Relaxed surfaces of Hf2CN (R-3m)

Miller indices refer to the conventional cell with roughly a = 3.2 Å, c = 15.8 Å. A slab's termination, or an adsorbate's site, needn't be the most stable one. Unless it was free, the lattice is the bulk crystal's, which may come from another functional.

A (10-14) slab (6 C, 12 Hf and 6 N atoms), relaxed in PBEsol:
24
Lattice="3.2234 0 0 0 6.4467 0 0 0 26.4163" pbc="T T F"
N 1.612 1.617 7.514
C 1.612 4.821 7.485
Hf 0 3.229 7.625
Hf 0 6.437 7.599
Hf 1.612 1.588 9.818
N 0 3.223 9.752
Hf 1.612 4.858 9.808
C 0 6.444 9.771
Hf 0 0.014 12.051
C 1.612 1.612 12.086
Hf 0 3.208 12.074
N 1.612 4.836 12.079
N 0 0 14.337
Hf 1.612 1.627 14.342
C 0 3.223 14.331
Hf 1.612 4.821 14.366
Hf 0 3.247 16.598
C 1.612 4.838 16.645
Hf 0 6.424 16.609
N 1.612 1.612 16.665
Hf 1.612 1.606 18.791
Hf 1.612 4.844 18.817
C 0 0.014 18.931
N 0 3.218 18.902

A (10-14) slab with Hf4N2 beyond the crystal's formula (8 C, 20 Hf and 10 N atoms), relaxed in PBEsol:
38
Lattice="3.2234 0 0 0 12.8935 0 0 0 24.1371" pbc="T T F"
N 1.612 1.701 7.479
N 1.612 7.973 7.491
C 1.612 11.262 7.479
Hf 0 3.12 7.628
Hf 0 6.536 7.592
Hf 0 9.704 7.631
Hf 0 12.853 7.605
N 0 3.218 9.748
Hf 1.612 1.594 9.84
C 0 6.436 9.761
Hf 1.612 8.023 9.841
N 0 9.674 9.751
Hf 1.612 11.307 9.82
C 0 12.883 9.78
Hf 1.612 4.846 9.905
Hf 0 0.009 12.056
C 1.612 1.605 12.07
Hf 0 3.186 12.075
N 1.612 4.835 12.069
Hf 0 6.484 12.062
C 1.612 8.065 12.068
Hf 0 9.661 12.081
N 1.612 11.282 12.069
Hf 1.612 4.824 14.232
Hf 1.612 1.647 14.297
Hf 1.612 8.076 14.297
Hf 1.612 11.257 14.317
C 0 3.234 14.376
N 0 6.452 14.389
C 0 9.68 14.357
N 0 12.889 14.386
Hf 0 3.134 16.545
Hf 0 6.55 16.509
Hf 0 9.71 16.532
Hf 0 12.86 16.506
N 1.612 1.697 16.646
N 1.612 7.969 16.658
C 1.612 11.301 16.658
